Relaxed structures from a DFT study of these cases:
- C on Si's site with added H near the interface of SiO2 on Si(001)
- C on Si's site near the interface of SiO2 on Si(001)

They can include metastable forms and reference structures, such as a clean host or a free molecule. Learned potentials proposed many of the starting structures, and made any amorphous part.

A periodic cell (CH7O86Si165, net moment 1 μB), relaxed in r2SCAN:
259
Lattice="12.1738 0 0 0 12.1738 0 -0.3008 0.1299 29.8115" pbc="T T T"
O 0.981 8.337 0.004
O 5.992 6.079 0.11
Si 9.379 11.259 0.11
O 3.835 1.394 0.217
Si 2.477 8.956 0.41
Si 2.285 0.929 0.545
O 10.444 10.105 0.482
Si 4.503 5.559 0.643
Si 11.74 7.687 0.632
Si 7.136 10.575 0.636
Si 5.311 1.93 0.708
Si 11.931 3.918 0.733
Si 7.48 6.628 0.678
Si 9.584 3.296 0.895
O 9.893 0.322 1.004
Si 2.347 10.989 1.69
Si 3.54 7.348 1.829
Si 6.138 0.089 1.934
Si 1.141 2.443 1.95
Si 7.228 8.6 1.941
Si 10.93 9.444 1.926
Si 8.44 4.979 2.037
Si 12.125 5.879 1.98
Si 4.844 3.745 2.078
Si 9.685 1.405 2.218
Si 5.349 8.018 3.248
Si 0.537 10.426 3.171
Si 4.199 11.568 3.158
Si 2.941 3.148 3.321
Si 1.786 6.65 3.262
Si 9.067 9.11 3.339
Si 7.831 0.702 3.441
Si 11.608 1.788 3.447
Si 6.67 4.299 3.412
Si 10.275 5.565 3.388
Si 1.15 8.559 4.549
Si 3.567 1.229 4.571
Si 6.019 6.19 4.65
Si 4.783 9.812 4.641
Si 10.91 3.687 4.69
Si 2.387 4.927 4.726
Si 8.474 10.98 4.683
Si -0.026 12.12 4.731
Si 7.235 2.501 4.79
Si 9.682 7.355 4.761
Si 1.799 0.619 6.03
Si 5.358 1.857 6.015
Si 4.224 5.539 6.043
Si 11.548 7.982 6.027
Si 2.955 9.168 5.979
Si 6.632 10.377 6.023
Si 9.104 3.082 6.076
Si 0.546 4.316 6.053
Si 7.835 6.746 6.062
Si 10.29 11.578 6.07
Si 6.022 0.048 7.365
Si 9.705 1.26 7.425
Si 1.164 2.468 7.381
Si 4.795 3.688 7.389
Si 8.477 4.911 7.406
Si -0.046 6.146 7.4
Si 3.592 7.365 7.382
Si 7.252 8.565 7.424
Si 10.904 9.765 7.429
Si 2.379 10.974 7.391
Si 7.848 0.651 8.74
Si 6.647 4.27 8.729
Si 4.207 11.612 8.722
Si 11.528 1.899 8.787
Si 2.971 3.092 8.758
Si 10.304 5.533 8.767
Si 1.778 6.741 8.756
Si 5.421 7.951 8.759
Si 9.091 9.138 8.808
Si 0.549 10.398 8.774
Si -0.06 0.063 10.125
Si 3.575 1.252 10.103
Si 7.246 2.47 10.116
Si 2.379 4.917 10.129
Si 6.05 6.092 10.091
Si 1.137 8.549 10.114
Si 4.832 9.81 10.072
Si 8.459 11.005 10.103
Si 10.94 3.747 10.172
Si 9.709 7.296 10.189
Si 2.992 9.206 11.378
Si 1.754 0.657 11.494
Si 5.4 1.861 11.458
Si 9.071 3.111 11.472
Si 4.238 5.473 11.455
Si 7.844 6.683 11.508
Si 6.631 10.412 11.461
Si 10.274 11.63 11.463
Si 0.608 4.364 11.58
Si 11.554 7.893 11.561
Si 3.858 7.452 12.591
Si 6.003 0.058 12.832
Si 9.67 1.294 12.82
Si 7.243 8.569 12.778
Si 10.858 9.772 12.775
Si 2.339 10.953 12.784
Si 1.179 2.484 12.889
Si 4.788 3.651 12.86
Si 8.435 4.862 12.92
Si 0.067 6.146 13.076
H 2.232 6.964 13.854
Si 9.023 9.203 14.13
Si 0.534 10.211 14.108
Si 4.133 11.597 14.133
Si 7.829 0.741 14.177
Si 11.486 1.876 14.199
Si 10.323 5.484 14.217
Si 5.444 8.016 14.162
Si 2.975 3.131 14.29
Si 6.558 4.233 14.286
C 1.367 6.602 14.471
Si 9.658 7.369 15.449
Si -0.112 12.104 15.38
Si 2.222 5.118 15.459
Si 5.913 6.165 15.492
Si 1.018 8.258 15.484
Si 4.744 9.792 15.533
Si 8.356 11.052 15.461
Si 3.54 1.153 15.633
Si 10.852 3.659 15.649
Si 7.108 2.383 15.75
Si 7.876 6.575 16.672
Si 2.778 9.23 16.738
Si 10.297 11.39 16.716
Si 6.404 10.918 16.785
Si 1.74 12.226 16.772
Si 8.826 3.533 16.902
Si 0.603 4.287 16.9
Si 4.094 5.663 16.888
Si 11.243 8.38 16.869
Si 5.497 1.044 16.997
O 8.239 5.049 17.144
O 2.175 10.692 17.143
O 10.802 9.908 17.194
H 4.407 4.329 17.487
O 0.331 5.69 17.674
O 7.813 7.614 17.929
H 10.093 12.247 17.915
O 1.078 3.23 18.048
O 1.321 0.644 18.234
O 3.026 8.443 18.171
O 6.836 10.146 18.185
O 9.175 3.089 18.442
O 11.325 7.811 18.4
Si 4.084 7.293 18.642
Si 6.98 8.662 18.824
Si 11.644 6.313 18.882
Si 1.583 2.032 19.007
O 10.275 5.484 19.028
O 5.493 8.043 18.951
Si 4.596 1.337 19.206
O 3.183 2.176 19.252
Si 9.608 4.135 19.611
O 4.316 12.009 19.803
O 3.672 6.696 20.121
O 5.614 2.126 20.192
O 0.361 6.293 20.208
O 7.783 8.805 20.217
O 0.749 1.979 20.395
O 10.733 3.413 20.479
O 8.34 4.593 20.468
H 2.113 11.004 20.576
O 6.029 5.716 20.806
Si 3.44 11.389 21.047
O 10.568 0.866 21.13
O 7.992 1.496 21.105
H 2.37 7.95 21.072
O 8.666 11.153 21.097
Si 11.514 2.194 21.16
Si 4.658 6.352 21.388
Si 6.527 2.028 21.524
Si 8.089 9.703 21.529
Si 9.087 0.434 21.644
Si 7.215 4.914 21.552
Si 0.511 6.927 21.68
O 4.184 10.103 21.686
O 1.693 8.023 21.753
O 11.297 7.644 22.071
O 3.317 0.356 22.195
O 6.664 3.513 22.154
O 5.018 7.702 22.19
O 3.96 5.242 22.33
O 6.698 9.815 22.333
O 9.188 9.059 22.505
O 5.838 1.054 22.63
Si 5.207 9.257 22.592
O 11.765 2.658 22.691
O 0.766 5.668 22.662
O 7.74 5.834 22.779
Si 4.313 1.128 23.203
O 3.882 2.679 23.17
O 9.963 4.597 23.184
Si 10.367 8.249 23.228
O 9.016 0.481 23.263
Si 3.854 4.225 23.587
Si 10.979 3.512 23.824
Si 8.936 5.656 23.857
O 9.695 7.056 24.105
Si 1.057 5.289 24.195
O 11.271 9.152 24.23
O 4.957 9.425 24.193
O 2.437 4.482 24.309
O 11.292 0.249 24.464
Si 9.831 0.924 24.577
O 4.231 0.44 24.674
O 10.054 2.519 24.698
O -0.116 4.301 24.736
O 5.028 4.508 24.675
O 1.684 11.995 24.965
O 1.121 6.648 25.051
O 4.802 7.048 25.125
O 8.39 5.102 25.265
Si 5.424 8.505 25.447
O 7.051 8.5 25.599
Si 0.21 12.165 25.613
Si 11.169 9.381 25.841
Si 3.077 12.273 25.758
O 9.055 0.45 25.891
Si 4.939 5.616 25.854
O 9.576 9.431 26.1
O -0.257 10.757 26.304
Si 1.108 7.373 26.492
O 2.252 8.519 26.506
O 0.31 1.322 26.575
O 11.855 8.139 26.643
Si 8.06 9.269 26.618
O 2.909 1.396 26.724
Si 7.749 5.075 26.741
O 6.277 5.739 26.741
O 3.302 11.003 26.727
O 3.669 5.26 26.768
O 7.446 10.757 26.817
O 4.811 8.97 26.877
O 7.465 3.554 27.188
Si 8.277 12.097 27.183
Si 3.318 9.477 27.254
Si 1.561 1.93 27.459
O 1.755 3.551 27.621
O 1.381 6.211 27.61
O 7.276 1.038 27.768
Si 2.478 5.011 27.82
O 8.731 5.884 27.752
O 8.16 8.475 28.022
Si 7.298 2.521 28.41
O 9.331 11.726 28.353
Si 8.743 7.16 28.788
O 3.025 9.387 28.846
O 1.288 1.209 28.888
H -0.145 4.285 29.134
H 6.043 10.489 29.207
O 5.908 2.622 29.252
O 8.578 2.805 29.349
O 3.173 5.158 29.28
O 10.274 7.435 29.319

A periodic cell (CH7O86Si165, net moment 1 μB), relaxed in r2SCAN:
259
Lattice="12.1738 0 0 0 12.1738 0 -0.3008 0.1299 29.8115" pbc="T T T"
O 0.971 8.329 0.012
O 5.977 6.073 0.109
Si 9.36 11.257 0.109
O 3.816 1.39 0.225
Si 2.466 8.954 0.411
Si 2.264 0.927 0.547
O 10.413 10.094 0.485
Si 4.489 5.553 0.646
Si 11.73 7.682 0.642
Si 7.115 10.57 0.632
Si 5.298 1.921 0.706
Si 11.907 3.911 0.745
Si 7.467 6.618 0.676
Si 9.559 3.285 0.904
O 9.871 0.309 1.02
Si 2.323 10.984 1.693
Si 3.518 7.34 1.832
Si 6.114 0.078 1.938
Si 7.205 8.592 1.939
Si 10.903 9.437 1.931
Si 1.11 2.432 1.961
Si 8.409 4.964 2.047
Si 12.095 5.871 1.996
Si 4.822 3.736 2.079
Si 9.655 1.395 2.231
Si 0.509 10.42 3.175
Si 4.172 11.559 3.163
Si 2.916 3.139 3.325
Si 1.761 6.642 3.269
Si 5.326 8.008 3.251
Si 9.037 9.097 3.347
Si 6.638 4.282 3.428
Si 10.24 5.554 3.402
Si 7.8 0.687 3.453
Si 11.573 1.783 3.466
Si 3.536 1.219 4.579
Si 1.115 8.548 4.555
Si 4.748 9.798 4.646
Si 10.859 3.679 4.716
Si 2.353 4.916 4.734
Si 5.984 6.178 4.659
Si 8.435 10.963 4.696
Si 12.114 12.108 4.739
Si 7.192 2.477 4.811
Si 9.638 7.341 4.776
Si 1.767 0.609 6.034
Si 5.317 1.824 6.046
Si 11.509 7.969 6.033
Si 2.92 9.152 5.986
Si 6.588 10.357 6.04
Si 9.044 3.076 6.111
Si 0.507 4.307 6.065
Si 4.187 5.527 6.053
Si 7.788 6.733 6.085
Si 10.252 11.566 6.076
Si 9.658 1.241 7.437
Si 1.125 2.454 7.388
Si 4.756 3.674 7.397
Si 12.082 6.136 7.412
Si 3.547 7.349 7.396
Si 7.193 8.547 7.45
Si 10.86 9.751 7.435
Si 2.341 10.961 7.394
Si 5.962 12.176 7.409
Si 8.4 4.905 7.454
Si 7.801 0.629 8.755
Si 11.485 1.886 8.79
Si 2.939 3.071 8.754
Si 6.555 4.278 8.798
Si 10.252 5.524 8.78
Si 1.733 6.727 8.77
Si 5.361 7.927 8.799
Si 9.039 9.129 8.811
Si 0.511 10.39 8.764
Si 4.145 11.542 8.784
Si -0.102 0.046 10.122
Si 3.548 1.236 10.102
Si 7.209 2.454 10.127
Si 2.354 4.891 10.125
Si 1.098 8.554 10.111
Si 8.402 10.982 10.122
Si 10.901 3.735 10.176
Si 5.923 6.093 10.194
Si 9.635 7.29 10.192
Si 4.731 9.723 10.174
Si 1.725 0.65 11.472
Si 5.376 1.829 11.466
Si 9.037 3.105 11.476
Si 7.779 6.672 11.531
Si 11.497 7.91 11.517
Si 2.89 9.074 11.524
Si 6.571 10.37 11.483
Si 10.23 11.618 11.462
Si 0.585 4.352 11.559
Si 4.082 5.496 11.602
Si 9.646 1.29 12.817
Si 7.083 8.51 12.816
Si 10.783 9.757 12.775
Si 2.293 10.957 12.769
Si 5.973 12.202 12.846
Si 1.163 2.469 12.874
Si 4.773 3.608 12.876
Si 8.45 4.868 12.927
Si 0.161 6.219 12.989
Si 3.249 7.252 13.044
Si 8.924 9.162 14.119
Si 0.478 10.276 14.083
Si 4.107 11.539 14.137
Si 7.819 0.717 14.175
Si 11.471 1.893 14.182
Si 10.401 5.534 14.165
C 1.641 6.793 14.165
Si 5.24 7.926 14.206
Si 2.986 2.967 14.294
Si 6.559 4.227 14.303
H 3.712 5.427 14.283
Si 2.484 5.296 15.225
Si 1.135 8.315 15.323
Si 9.678 7.368 15.426
Si -0.123 12.15 15.389
Si 8.366 11.031 15.455
Si 10.921 3.718 15.597
Si 5.938 6.149 15.55
Si 4.756 9.779 15.572
Si 3.555 1.07 15.663
Si 7.148 2.378 15.743
Si 7.918 6.579 16.683
Si 11.347 8.351 16.741
Si 2.789 9.248 16.744
Si 10.318 11.352 16.706
Si 0.762 4.329 16.753
Si 6.437 10.915 16.79
Si 1.728 12.205 16.792
Si 8.891 3.546 16.883
Si 5.537 1.034 16.997
Si 4.15 5.673 16.985
O 8.281 5.047 17.146
O 10.907 9.875 17.095
O 2.106 10.664 17.178
H 4.338 4.332 17.618
O 0.578 5.677 17.636
O 1.277 3.212 17.826
O 7.835 7.608 17.949
H 10.088 12.132 17.952
O 1.321 0.651 18.248
O 3.016 8.437 18.169
O 6.896 10.159 18.188
O 11.475 7.776 18.268
O 9.244 3.094 18.421
Si 4.106 7.332 18.674
Si 11.803 6.297 18.79
Si 7.013 8.676 18.835
Si 1.638 2.074 18.93
O 10.447 5.435 18.878
O 5.506 8.107 18.963
Si 4.637 1.326 19.199
O 3.227 2.167 19.241
Si 9.67 4.189 19.552
O 4.357 12 19.799
O 5.651 2.122 20.183
O 0.425 6.318 20.174
O 3.702 6.765 20.168
O 7.813 8.817 20.23
O 0.75 2.142 20.285
O 8.404 4.755 20.352
O 10.698 3.474 20.533
H 2.147 11.035 20.601
O 6.067 5.757 20.782
O 10.632 0.901 21.087
O 8.037 1.471 21.053
Si 11.544 2.255 21.125
H 2.406 7.986 21.102
O 8.766 11.145 21.101
Si 3.484 11.404 21.057
Si 4.715 6.394 21.403
Si 6.594 2.04 21.493
Si 7.29 4.969 21.483
Si 8.133 9.718 21.537
Si 9.159 0.447 21.614
Si 0.539 6.95 21.653
O 1.691 8.075 21.742
O 4.213 10.112 21.703
O 11.309 7.636 22.047
O 6.786 3.542 22.063
O 3.391 0.385 22.192
O 5.101 7.729 22.216
O 4.025 5.273 22.336
O 6.737 9.88 22.329
O 9.197 9.039 22.527
O 5.908 1.109 22.64
O 0.813 5.691 22.632
Si 5.259 9.291 22.607
O 11.821 2.673 22.667
O 7.799 5.857 22.74
O 9.077 0.526 23.232
Si 4.378 1.161 23.205
O 3.936 2.709 23.164
O 9.983 4.577 23.186
Si 10.394 8.233 23.223
Si 3.901 4.252 23.585
Si 11.03 3.514 23.811
Si 8.963 5.648 23.848
O 9.745 7.035 24.11
Si 1.098 5.315 24.168
O 11.299 9.143 24.22
O 5.004 9.451 24.207
O 2.478 4.509 24.291
O 11.333 0.23 24.444
Si 9.883 0.927 24.566
O 4.274 0.471 24.676
O 10.135 2.515 24.708
O -0.07 4.324 24.709
O 5.067 4.528 24.682
O 1.157 6.672 25.027
O 1.729 11.995 24.955
O 4.807 7.067 25.133
O 8.383 5.104 25.248
Si 5.447 8.516 25.46
O 7.075 8.495 25.608
Si 0.25 12.154 25.597
Si 11.195 9.377 25.83
Si 3.116 12.284 25.754
O 9.093 0.446 25.872
Si 4.956 5.635 25.861
O 9.604 9.428 26.099
O -0.221 10.748 26.29
Si 1.135 7.38 26.477
O 2.276 8.529 26.502
O 0.337 1.313 26.557
O 11.879 8.136 26.635
Si 8.086 9.272 26.619
O 2.931 1.398 26.73
Si 7.757 5.087 26.733
O 6.292 5.768 26.748
O 3.338 11.011 26.723
O 3.69 5.255 26.77
O 7.474 10.763 26.801
O 4.833 8.976 26.892
O 7.457 3.572 27.192
Si 8.3 12.107 27.164
Si 3.336 9.487 27.259
Si 1.575 1.928 27.454
O 1.761 3.55 27.61
O 1.397 6.211 27.588
O 7.289 1.051 27.727
O 8.745 5.894 27.739
Si 2.487 5.008 27.811
O 8.176 8.487 28.029
Si 7.29 2.52 28.399
O 9.331 11.741 28.357
Si 8.742 7.159 28.788
O 3.018 9.395 28.847
O 1.282 1.215 28.883
H -0.163 4.278 29.147
O 5.897 2.596 29.243
H 6.021 10.486 29.204
O 3.165 5.153 29.278
O 10.27 7.426 29.326
O 8.563 2.797 29.35

A periodic cell (CH7O86Si165, net moment 1 μB), relaxed in r2SCAN:
259
Lattice="12.1738 0 0 0 12.1738 0 -0.3008 0.1299 29.8115" pbc="T T T"
O 0.959 8.335 0.006
O 5.961 6.075 0.103
Si 9.344 11.264 0.099
O 3.797 1.395 0.214
Si 2.452 8.962 0.408
Si 2.244 0.934 0.535
O 10.394 10.095 0.468
Si 4.474 5.558 0.646
Si 11.719 7.687 0.637
Si 7.098 10.574 0.618
Si 5.277 1.925 0.698
Si 11.89 3.914 0.732
Si 7.45 6.621 0.672
Si 9.543 3.287 0.893
O 9.86 0.307 1.018
Si 2.302 10.991 1.682
Si 3.502 7.345 1.825
Si 6.094 0.08 1.923
Si 7.186 8.596 1.926
Si 10.885 9.443 1.916
Si 1.091 2.436 1.951
Si 8.391 4.963 2.037
Si 12.08 5.873 1.986
Si 4.805 3.738 2.073
Si 9.638 1.398 2.222
Si 4.153 11.562 3.148
Si 5.308 8.012 3.239
Si 0.49 10.424 3.161
Si 2.897 3.141 3.315
Si 1.744 6.642 3.259
Si 9.019 9.098 3.33
Si 7.78 0.688 3.437
Si 6.621 4.281 3.418
Si 10.223 5.553 3.388
Si 11.555 1.785 3.455
Si 1.094 8.55 4.538
Si 3.517 1.219 4.564
Si 5.964 6.178 4.644
Si 4.727 9.801 4.63
Si 10.84 3.677 4.703
Si 2.333 4.916 4.722
Si 8.414 10.962 4.676
Si 12.094 12.108 4.725
Si 7.172 2.474 4.798
Si 9.618 7.341 4.758
Si 1.749 0.607 6.018
Si 5.298 1.821 6.032
Si 0.487 4.305 6.049
Si 4.17 5.525 6.038
Si 11.488 7.967 6.014
Si 2.899 9.152 5.968
Si 6.567 10.359 6.019
Si 9.023 3.07 6.094
Si 7.768 6.733 6.064
Si 10.231 11.561 6.056
Si 9.634 1.23 7.418
Si 1.104 2.45 7.368
Si 4.737 3.67 7.381
Si 8.377 4.902 7.429
Si 12.06 6.133 7.392
Si 3.527 7.348 7.376
Si 7.17 8.548 7.424
Si 10.835 9.746 7.413
Si 2.322 10.958 7.376
Si 5.943 12.173 7.394
Si 7.781 0.619 8.743
Si 2.92 3.064 8.734
Si 1.714 6.721 8.747
Si 0.487 10.385 8.738
Si 11.461 1.873 8.764
Si 6.539 4.272 8.778
Si 10.225 5.521 8.752
Si 5.343 7.925 8.774
Si 9.011 9.129 8.786
Si 4.126 11.537 8.766
Si 3.526 1.228 10.083
Si 7.193 2.448 10.108
Si 10.867 3.723 10.135
Si 2.331 4.884 10.101
Si 1.069 8.548 10.082
Si 8.376 10.97 10.116
Si 12.047 12.209 10.097
Si 5.906 6.091 10.165
Si 9.6 7.286 10.159
Si 4.715 9.716 10.153
Si 1.698 0.634 11.445
Si 5.359 1.824 11.439
Si 10.21 11.612 11.446
Si 9.021 3.096 11.459
Si 0.547 4.33 11.508
Si 7.756 6.664 11.51
Si 11.457 7.906 11.474
Si 2.864 9.073 11.488
Si 6.544 10.355 11.483
Si 4.07 5.493 11.566
Si 2.28 10.948 12.75
Si 9.644 1.288 12.805
Si 1.143 2.463 12.831
Si 4.777 3.618 12.834
Si 7.046 8.481 12.816
Si 10.762 9.745 12.75
Si 5.958 12.206 12.83
Si 8.432 4.864 12.906
Si 0.109 6.193 12.916
Si 3.22 7.244 12.982
C 1.629 6.712 14.068
Si 8.902 9.156 14.096
Si 0.47 10.236 14.057
Si 4.087 11.565 14.124
Si 7.809 0.725 14.157
Si 11.475 1.885 14.176
Si 2.963 3.064 14.219
Si 10.376 5.522 14.155
Si 5.177 7.899 14.203
Si 6.548 4.21 14.281
Si 2.198 5.14 15.133
Si 1.143 8.252 15.279
Si 9.658 7.372 15.41
Si 8.357 11.034 15.425
Si -0.116 12.122 15.369
Si 5.876 6.104 15.53
Si 4.751 9.787 15.544
Si 3.518 1.113 15.633
Si 10.881 3.703 15.599
Si 7.122 2.374 15.74
Si 7.876 6.596 16.643
Si 11.349 8.327 16.716
Si 2.807 9.19 16.697
Si 10.316 11.335 16.673
Si 0.694 4.33 16.762
Si 6.433 10.93 16.765
Si 1.732 12.16 16.784
Si 8.856 3.557 16.867
Si 5.498 1.04 16.976
O 10.921 9.859 17.041
O 8.276 5.075 17.1
O 2.121 10.608 17.154
H 3.63 4.544 17.416
Si 4.782 5.478 17.508
O 0.505 5.618 17.72
O 1.231 3.147 17.759
O 7.7 7.599 17.926
H 10.089 12.101 17.928
O 3.067 8.287 18.059
O 1.338 0.599 18.248
O 6.937 10.201 18.162
H 5.828 4.757 18.284
O 11.48 7.787 18.253
O 9.206 3.137 18.415
Si 11.743 6.312 18.827
Si 4.207 7.364 18.771
Si 1.611 2.052 18.894
O 10.342 5.525 18.929
Si 7.022 8.736 18.851
O 5.491 8.297 19.131
Si 4.61 1.338 19.19
O 3.199 2.177 19.216
Si 9.617 4.225 19.557
O 4.334 12.016 19.806
O 0.718 2.145 20.247
O 5.622 2.14 20.172
O 0.368 6.342 20.207
O 7.902 8.854 20.2
O 3.683 6.86 20.252
O 8.338 4.737 20.375
O 10.686 3.519 20.503
H 2.133 11.032 20.61
O 6.032 5.81 20.838
O 10.6 0.949 21.076
O 8.007 1.515 21.064
Si 11.523 2.293 21.099
H 2.391 7.986 21.148
O 8.754 11.189 21.089
Si 3.462 11.426 21.069
Si 6.552 2.064 21.492
Si 7.243 4.985 21.514
Si 4.688 6.442 21.478
Si 8.149 9.753 21.526
Si 9.133 0.489 21.61
Si 0.509 6.977 21.679
O 4.197 10.155 21.747
O 1.649 8.114 21.752
O 6.715 3.562 22.083
O 11.279 7.654 22.082
O 3.347 0.424 22.187
O 5.082 7.764 22.302
O 6.733 9.893 22.284
O 3.988 5.306 22.379
O 5.869 1.118 22.629
O 11.808 2.715 22.641
O 9.195 9.099 22.55
Si 5.26 9.335 22.631
O 0.809 5.716 22.651
O 7.774 5.868 22.764
O 9.056 0.544 23.228
Si 4.344 1.18 23.205
O 3.913 2.732 23.188
O 9.977 4.619 23.185
Si 10.373 8.267 23.252
Si 3.878 4.272 23.619
Si 11.017 3.54 23.797
Si 8.949 5.673 23.861
O 9.704 7.074 24.131
Si 1.08 5.333 24.187
O 11.29 9.164 24.247
O 5.039 9.512 24.235
O 2.457 4.525 24.331
O 11.316 0.249 24.441
Si 9.865 0.948 24.558
O 4.253 0.479 24.671
O 10.117 2.537 24.684
O -0.089 4.336 24.713
O 5.051 4.554 24.704
O 1.128 6.689 25.047
O 1.71 12.011 24.955
O 4.8 7.104 25.142
O 8.378 5.111 25.257
Si 5.453 8.547 25.474
O 7.079 8.503 25.624
Si 0.233 12.18 25.595
Si 3.098 0.123 25.753
O 9.077 0.471 25.867
Si 4.946 5.672 25.873
Si 11.19 9.405 25.855
O 9.6 9.45 26.125
O -0.234 10.782 26.306
O 0.321 1.347 26.545
Si 1.125 7.401 26.494
O 2.278 8.538 26.505
Si 8.082 9.288 26.635
O 2.917 1.414 26.726
Si 7.744 5.104 26.737
O 11.878 8.169 26.664
O 3.321 11.026 26.724
O 3.679 5.301 26.785
O 6.286 5.799 26.754
O 7.462 10.778 26.799
O 4.834 9.003 26.906
O 7.432 3.591 27.194
Si 8.283 12.126 27.157
Si 3.331 9.503 27.263
Si 1.561 1.95 27.445
O 1.752 3.571 27.6
O 1.382 6.231 27.606
O 7.265 1.065 27.716
O 8.736 5.907 27.741
Si 2.474 5.028 27.816
O 8.165 8.505 28.046
Si 7.268 2.531 28.394
O 9.315 11.763 28.351
Si 8.73 7.169 28.792
O 3.008 9.409 28.849
O 1.262 1.233 28.871
H -0.18 4.278 29.134
O 5.877 2.606 29.238
H 6.006 10.49 29.188
O 8.546 2.796 29.342
O 3.146 5.153 29.286
O 10.26 7.431 29.323
